Relaxed surfaces of NbCr2 (Fd-3m)

Miller indices refer to the conventional cell with roughly a = 7.0 Å. A slab's termination, or an adsorbate's site, needn't be the most stable one. Unless it was free, the lattice is the bulk crystal's, which may come from another functional.

A (311) slab with N added as an adsorbate (Cr64NNb32), relaxed in RPBE with the first 54 atoms held:
97
Lattice="9.8824 0 0 0 16.3881 0 0 0 23.2077" pbc="T T F"
Cr 3.706 3.445 6.47
Cr 8.647 3.445 6.47
Nb 3.706 15.52 6.973
Nb 8.647 15.52 6.973
Nb 1.235 6.922 7.057
Nb 6.176 6.922 7.057
Cr 2.477 1.573 7.298
Cr 4.934 1.573 7.298
Cr 7.419 1.573 7.298
Cr 9.876 1.573 7.298
Cr 3.706 5.49 7.281
Cr 8.647 5.49 7.281
Cr 0.214 9.532 7.253
Cr 2.256 9.532 7.253
Cr 5.155 9.532 7.253
Cr 7.198 9.532 7.253
Cr 1.235 13.858 7.295
Cr 6.176 13.858 7.295
Nb 3.706 12.366 7.504
Nb 8.647 12.366 7.504
Nb 1.235 4.089 7.63
Nb 6.176 4.089 7.63
Cr 1.235 16.197 8.143
Cr 6.176 16.197 8.143
Cr 3.706 7.674 8.185
Cr 8.647 7.674 8.185
Nb 1.235 11.524 8.878
Nb 6.176 11.524 8.878
Cr 3.706 10.029 9.141
Cr 8.647 10.029 9.141
Cr 0.013 14.218 9.148
Cr 2.458 14.218 9.148
Cr 4.954 14.218 9.148
Cr 7.399 14.218 9.148
Nb 3.706 3.362 9.219
Nb 8.647 3.362 9.219
Cr 0.004 5.945 9.433
Cr 2.467 5.945 9.433
Cr 4.945 5.945 9.433
Cr 7.408 5.945 9.433
Cr 1.235 1.917 9.479
Cr 6.176 1.917 9.479
Nb 3.706 0.408 9.619
Nb 8.647 0.408 9.619
Nb 1.235 8.516 9.581
Nb 6.176 8.516 9.581
Cr 3.706 12.289 10.221
Cr 8.647 12.289 10.221
Cr 1.235 4.099 10.487
Cr 6.176 4.099 10.487
Nb 3.706 7.872 11.127
Nb 8.647 7.872 11.127
Nb 1.235 15.98 11.088
Nb 6.176 15.98 11.088
Cr 3.711 14.475 11.236
Cr 8.649 14.482 11.23
Cr 7.42 10.447 11.281
Cr 9.872 10.447 11.278
Cr 2.471 10.454 11.262
Cr 4.946 10.456 11.265
Cr 7.431 2.185 11.526
Cr 9.841 2.194 11.507
Nb 1.24 13.03 11.482
Nb 6.175 13.03 11.481
Cr 2.462 2.19 11.585
Cr 4.941 2.178 11.584
Cr 1.248 6.362 11.568
Cr 6.171 6.368 11.554
Nb 3.71 4.85 11.823
Nb 8.652 4.839 11.837
Cr 8.672 0.258 12.546
Cr 1.226 8.714 12.525
Cr 6.195 8.717 12.524
Cr 3.69 0.213 12.59
Nb 3.709 12.292 13.078
Nb 8.647 12.323 13.076
Nb 6.218 4.038 13.229
Cr 2.452 6.811 13.312
Cr 4.998 6.883 13.341
Cr 3.715 2.593 13.378
Nb 1.184 4.028 13.362
Cr 1.229 10.921 13.421
Cr 6.19 10.931 13.431
Cr 0.019 14.849 13.392
Cr 2.466 14.827 13.402
Cr 4.975 14.821 13.406
Cr 7.418 14.833 13.386
Cr 9.616 6.847 13.52
Cr 7.68 6.864 13.515
Cr 8.608 2.564 13.615
Nb 3.71 9.502 13.613
Nb 6.248 0.927 13.723
Nb 8.656 9.462 13.659
Nb 1.149 1.015 13.793
Cr 1.25 12.929 14.224
Cr 6.147 12.947 14.237
N 0.289 2.698 14.572

A (311) slab with N added as an adsorbate (Cr64NNb32), relaxed in RPBE with the first 54 atoms held:
97
Lattice="9.8824 0 0 0 16.3881 0 0 0 23.2077" pbc="T T F"
Cr 3.706 3.445 6.47
Cr 8.647 3.445 6.47
Nb 3.706 15.52 6.973
Nb 8.647 15.52 6.973
Nb 1.235 6.922 7.057
Nb 6.176 6.922 7.057
Cr 2.477 1.573 7.298
Cr 4.934 1.573 7.298
Cr 7.419 1.573 7.298
Cr 9.876 1.573 7.298
Cr 3.706 5.49 7.281
Cr 8.647 5.49 7.281
Cr 0.214 9.532 7.253
Cr 2.256 9.532 7.253
Cr 5.155 9.532 7.253
Cr 7.198 9.532 7.253
Cr 1.235 13.858 7.295
Cr 6.176 13.858 7.295
Nb 3.706 12.366 7.504
Nb 8.647 12.366 7.504
Nb 1.235 4.089 7.63
Nb 6.176 4.089 7.63
Cr 1.235 16.197 8.143
Cr 6.176 16.197 8.143
Cr 3.706 7.674 8.185
Cr 8.647 7.674 8.185
Nb 1.235 11.524 8.878
Nb 6.176 11.524 8.878
Cr 3.706 10.029 9.141
Cr 8.647 10.029 9.141
Cr 0.013 14.218 9.148
Cr 2.458 14.218 9.148
Cr 4.954 14.218 9.148
Cr 7.399 14.218 9.148
Nb 3.706 3.362 9.219
Nb 8.647 3.362 9.219
Cr 0.004 5.945 9.433
Cr 2.467 5.945 9.433
Cr 4.945 5.945 9.433
Cr 7.408 5.945 9.433
Cr 1.235 1.917 9.479
Cr 6.176 1.917 9.479
Nb 3.706 0.408 9.619
Nb 8.647 0.408 9.619
Nb 1.235 8.516 9.581
Nb 6.176 8.516 9.581
Cr 3.706 12.289 10.221
Cr 8.647 12.289 10.221
Cr 1.235 4.099 10.487
Cr 6.176 4.099 10.487
Nb 3.706 7.872 11.127
Nb 8.647 7.872 11.127
Nb 1.235 15.98 11.088
Nb 6.176 15.98 11.088
Cr 3.705 14.473 11.229
Cr 8.648 14.473 11.229
Cr 2.478 10.445 11.272
Cr 9.875 10.445 11.272
Cr 4.941 10.453 11.272
Cr 7.412 10.453 11.272
Cr 1.235 6.384 11.477
Cr 6.176 6.377 11.542
Nb 1.235 13.028 11.485
Nb 6.176 13.035 11.487
Cr 2.481 2.188 11.58
Cr 4.927 2.178 11.568
Cr 7.426 2.178 11.568
Cr 9.872 2.188 11.58
Nb 3.689 4.877 11.823
Nb 8.664 4.877 11.823
Cr 1.235 8.673 12.501
Cr 6.176 8.723 12.507
Cr 3.706 0.197 12.566
Cr 8.647 0.197 12.566
Nb 3.708 12.297 13.084
Nb 8.645 12.297 13.084
Nb 6.176 4.07 13.186
Cr 3.711 2.548 13.409
Cr 8.642 2.548 13.409
Nb 1.235 4.145 13.359
Cr 4.863 6.843 13.444
Cr 7.49 6.843 13.444
Cr 1.235 10.889 13.403
Cr 6.176 10.928 13.429
Cr 0.008 14.812 13.407
Cr 2.463 14.812 13.407
Cr 4.941 14.819 13.405
Cr 7.412 14.819 13.405
Cr 2.57 6.771 13.508
Cr 9.783 6.771 13.508
Nb 3.702 9.42 13.628
Nb 8.651 9.42 13.628
Nb 1.235 0.893 13.722
Nb 6.176 0.882 13.72
Cr 1.235 12.923 14.23
Cr 6.176 12.915 14.241
N 1.235 5.826 14.425

A (110) slab with N added as an adsorbate (Cr24NNb12), relaxed in RPBE with the first 16 atoms held:
37
Lattice="4.9412 6.9879 0 -4.9412 6.9879 0 0 0 20.9565" pbc="T T F"
Cr -1.235 1.809 6.431
Cr 1.235 5.179 6.431
Cr -1.235 8.796 6.431
Cr 1.235 12.167 6.431
Cr 0 0 7.334
Cr -2.471 6.988 7.334
Cr 0 6.988 7.334
Cr 2.471 6.988 7.334
Nb 1.235 2.592 7.457
Nb -1.235 4.396 7.457
Nb 1.235 9.58 7.457
Nb -1.235 11.384 7.457
Cr -1.235 1.747 8.611
Cr -3.706 5.241 8.611
Cr 1.235 5.241 8.611
Cr -1.235 8.735 8.611
Nb 3.706 6.103 9.842
Nb -3.727 7.86 9.844
Nb 1.257 7.86 9.844
Cr -2.469 3.502 9.911
Cr -0.002 3.502 9.911
Nb -1.235 6.133 9.863
Cr -2.479 10.469 9.88
Cr 0.008 10.469 9.88
Cr 1.277 5.24 11.148
Cr 1.193 12.228 11.148
Cr -1.235 8.716 11.161
Cr 3.706 8.727 11.179
Nb 1.157 2.623 12.234
Cr 2.483 6.902 12.23
Nb 1.313 9.611 12.234
Nb -1.235 11.235 12.219
Cr -0.013 13.89 12.23
Nb -1.235 4.531 12.302
Cr -2.574 7.107 12.329
Cr 0.103 7.107 12.329
N -1.235 6.288 13.287

A (110) slab with N added as an adsorbate (Cr24NNb12), relaxed in RPBE with the first 20 atoms held:
37
Lattice="4.9412 6.9879 0 -4.9412 6.9879 0 0 0 20.9565" pbc="T T F"
Cr 0 0 6.228
Cr -2.471 6.988 6.228
Cr 0 6.988 6.228
Cr 2.471 6.988 6.228
Nb 1.235 2.645 6.256
Nb -1.235 4.343 6.256
Nb 1.235 9.633 6.256
Nb -1.235 11.331 6.256
Cr -3.706 5.256 7.306
Cr 1.235 5.256 7.306
Cr -1.235 8.72 7.306
Cr 3.706 8.72 7.306
Cr -2.471 3.494 8.611
Cr 0 3.494 8.611
Cr 2.471 3.494 8.611
Nb -1.235 6.114 8.611
Nb 3.706 6.114 8.611
Nb -3.706 7.861 8.611
Nb 1.235 7.861 8.611
Cr 0 10.482 8.611
Cr -1.223 1.776 9.903
Cr 1.223 5.211 9.903
Cr -1.222 8.727 9.901
Cr 1.222 12.237 9.901
Nb 1.261 9.592 11.016
Nb -1.261 11.372 11.016
Nb 1.263 2.534 11.059
Nb -1.263 4.454 11.059
Cr -2.471 6.988 11.09
Cr 0.116 6.956 11.141
Cr 2.471 6.988 11.093
Cr 4.825 7.019 11.141
Cr -1.111 8.752 12.041
Cr 1.111 12.212 12.041
Cr -1.133 2.045 12.16
Cr 1.133 4.943 12.16
N 0 3.494 12.53

A (111) slab with N added as an adsorbate (Cr24NNb12), relaxed in RPBE with the first 18 atoms held:
37
Lattice="0 8.5584 0 -7.4118 4.2792 0 0 0 21.336" pbc="T T F"
Cr -4.993 2.883 6.243
Cr -2.418 2.883 6.243
Cr -0.052 2.883 6.243
Cr -6.176 4.932 6.243
Cr -1.235 4.932 6.243
Cr -4.889 7.162 6.243
Cr -2.523 7.162 6.243
Cr -3.706 9.211 6.243
Cr -7.36 11.441 6.243
Nb -1.235 0.713 7.653
Nb -3.706 4.992 7.653
Nb -6.176 9.272 7.653
Cr -3.706 2.14 8.157
Cr -6.176 6.419 8.157
Cr -1.235 6.419 8.157
Nb -6.176 3.566 8.662
Nb -1.235 3.566 8.662
Nb -3.706 7.845 8.662
Cr -3.688 3.554 10.15
Cr -4.922 9.975 10.15
Cr -2.464 1.423 10.159
Cr -0.005 1.425 10.172
Cr -4.946 5.692 10.17
Cr -2.48 5.719 10.225
Cr -6.193 7.847 10.225
Cr -1.237 7.85 10.172
Cr -7.403 9.996 10.17
Nb -6.098 3.521 11.667
Nb -1.256 3.602 11.666
Nb -3.748 7.845 11.666
Cr -3.667 5.146 12.116
Cr -6.29 9.161 12.116
Cr -1.47 0.849 12.267
Nb -3.706 2.139 12.542
Nb -6.351 6.143 12.604
Nb -1.084 6.707 12.604
N -0.04 0.023 13.115

A (111) slab with N added as an adsorbate (Cr24NNb12), relaxed in RPBE with the first 18 atoms held:
37
Lattice="0 8.5584 0 -7.4118 4.2792 0 0 0 21.336" pbc="T T F"
Nb -3.706 2.14 6.287
Nb -6.176 6.419 6.287
Nb -1.235 6.419 6.287
Cr -1.235 0.713 6.687
Cr -3.706 4.992 6.687
Cr -6.176 9.272 6.687
Nb -6.176 3.566 7.163
Nb -1.235 3.566 7.163
Nb -3.706 7.845 7.163
Cr -2.471 1.426 8.662
Cr 0 1.426 8.662
Cr -3.706 3.566 8.662
Cr -4.941 5.706 8.662
Cr -2.471 5.706 8.662
Cr 0 5.706 8.662
Cr -6.176 7.845 8.662
Cr -1.235 7.845 8.662
Cr -4.941 9.985 8.662
Nb -6.188 3.573 10.135
Nb -1.224 3.573 10.135
Nb -3.706 7.832 10.135
Cr -3.706 2.14 10.633
Cr -6.176 6.419 10.64
Cr -1.235 6.419 10.64
Nb -1.26 0.728 11.232
Nb -3.706 4.963 11.232
Nb -6.151 9.286 11.232
Cr -0.023 2.857 12.578
Cr -6.169 4.97 12.578
Cr -1.243 4.97 12.578
Cr -4.926 7.15 12.578
Cr -2.486 7.15 12.578
Cr -7.389 11.416 12.578
Cr -5.034 2.907 12.653
Cr -2.378 2.907 12.653
Cr -3.706 9.164 12.653
N -3.706 2.14 13.674

A (111) slab with CrNb5 beyond the crystal's formula (Cr11Nb10), relaxed in r2SCAN:
21
Lattice="4.8887 0 0 -2.4443 4.2337 0 0 0 27.7526" pbc="T T F"
Nb 3.666 0.706 7.476
Nb 1.222 2.117 7.571
Nb -1.222 3.528 8.398
Cr 0.002 1.412 9.882
Cr 2.442 1.412 9.882
Cr 1.222 3.526 9.882
Nb -1.222 3.528 11.379
Cr 3.666 0.706 11.88
Nb 1.222 2.117 12.377
Cr 0 0 13.876
Cr 2.444 0 13.876
Cr -1.222 2.117 13.876
Nb 1.222 2.117 15.376
Cr -1.222 3.528 15.873
Nb 3.666 0.706 16.374
Cr 1.222 0.708 17.87
Cr 0.002 2.821 17.87
Cr 2.442 2.821 17.87
Nb 3.666 0.706 19.355
Nb 1.222 2.117 20.182
Nb -1.222 3.528 20.277

A (111) slab with Nb6 beyond the crystal's formula (Cr24Nb18), relaxed in r2SCAN:
42
Lattice="4.8887 0 0 0 8.4674 0 0 0 27.7526" pbc="T T F"
Nb 1.222 0.791 7.487
Nb 3.666 4.787 7.53
Nb 1.222 6.345 7.537
Cr 3.666 1.992 8.018
Nb 1.222 3.526 8.423
Nb 3.666 7.709 8.393
Cr 2.446 1.398 9.881
Cr 4.887 1.398 9.881
Cr 3.666 3.556 9.932
Cr 0.006 5.647 9.886
Cr 2.439 5.647 9.886
Cr 1.222 7.727 9.857
Nb 1.222 3.531 11.38
Nb 3.666 7.765 11.377
Cr 1.222 0.715 11.848
Cr 3.666 4.94 11.892
Nb 3.666 2.12 12.376
Nb 1.222 6.358 12.38
Cr 0 0 13.876
Cr 2.444 0 13.876
Cr 1.222 2.107 13.874
Cr 0 4.234 13.876
Cr 2.444 4.234 13.876
Cr 3.666 6.36 13.878
Nb 3.666 2.11 15.373
Nb 1.222 6.347 15.376
Cr 1.222 3.527 15.861
Cr 3.666 7.753 15.905
Nb 1.222 0.703 16.375
Nb 3.666 4.936 16.373
Cr 1.222 4.912 17.821
Cr 3.666 0.741 17.895
Cr 2.45 2.82 17.867
Cr 4.883 2.82 17.867
Cr 0.001 7.07 17.872
Cr 2.443 7.07 17.872
Nb 3.666 4.942 19.329
Nb 1.222 0.758 19.36
Cr 1.222 6.476 19.735
Nb 3.666 2.123 20.215
Nb 1.222 3.68 20.223
Nb 3.666 7.676 20.266

A (111) slab with CrNb2 beyond the crystal's formula (Cr13Nb8), relaxed in r2SCAN:
21
Lattice="4.8887 0 0 -2.4443 4.2337 0 0 0 27.7526" pbc="T T F"
Nb 3.666 0.706 7.579
Cr 1.222 2.117 8.072
Nb -1.222 3.528 8.407
Cr -0.003 1.41 9.908
Cr 2.447 1.41 9.908
Cr 1.222 3.531 9.908
Nb -1.222 3.528 11.366
Cr 3.666 0.706 11.855
Nb 1.222 2.117 12.376
Cr 0 0 13.876
Cr 2.444 0 13.876
Cr -1.222 2.117 13.876
Nb 1.222 2.117 15.377
Cr -1.222 3.528 15.897
Nb 3.666 0.706 16.386
Cr 1.222 0.702 17.844
Cr -0.003 2.824 17.844
Cr 2.447 2.824 17.844
Nb 3.666 0.706 19.346
Cr 1.222 2.117 19.681
Nb -1.222 3.528 20.174
